Relaxed crystal structures

Na2PtH4 (I4/mmm), relaxed in PBE:
{"group": "I4/mmm", "cell": {"a": 5.283, "c": 6.73}, "sites": [["Na", "4d", 0, 0.5, 0.25], ["Pt", "2a", 0, 0, 0], ["H", "8h", 0.2215, 0.2215, 0]]}

Na2PtH6 (Fm-3m), relaxed in PBE:
{"group": "Fm-3m", "cell": {"a": 7.36}, "sites": [["Na", "8c", 0.25, 0.25, 0.25], ["Pt", "4a", 0, 0, 0], ["H", "24e", 0.224, 0, 0]]}

Sr2RhH5 (P4/nmm), relaxed in PBE:
{"group": "P4/nmm", "origin": 2, "cell": {"a": 5.353, "c": 7.793}, "sites": [["Sr", "2a", 0.75, 0.25, 0], ["Sr", "2b", 0.75, 0.25, 0.5], ["Rh", "2c", 0.25, 0.25, 0.2557], ["H", "2c", 0.25, 0.25, 0.4888], ["H", "8j", 0.4722, 0.4722, 0.2422]]}

NaLaRuH6 (F-43m), relaxed in PBE:
{"group": "F-43m", "cell": {"a": 7.315}, "sites": [["Na", "4c", 0.25, 0.25, 0.25], ["La", "4d", 0.75, 0.75, 0.75], ["Ru", "4a", 0, 0, 0], ["H", "24f", 0.2344, 0, 0]]}

LiYFeH6 (F-43m), relaxed in PBE:
{"group": "F-43m", "cell": {"a": 6.641}, "sites": [["Li", "4c", 0.25, 0.25, 0.25], ["Y", "4d", 0.75, 0.75, 0.75], ["Fe", "4a", 0, 0, 0], ["H", "24f", 0.238, 0, 0]]}

CaLaMnH6 (F-43m), relaxed in PBE:
{"group": "F-43m", "cell": {"a": 7.217}, "sites": [["Ca", "4c", 0.25, 0.25, 0.25], ["La", "4d", 0.75, 0.75, 0.75], ["Mn", "4a", 0, 0, 0], ["H", "24f", 0.2316, 0, 0]]}
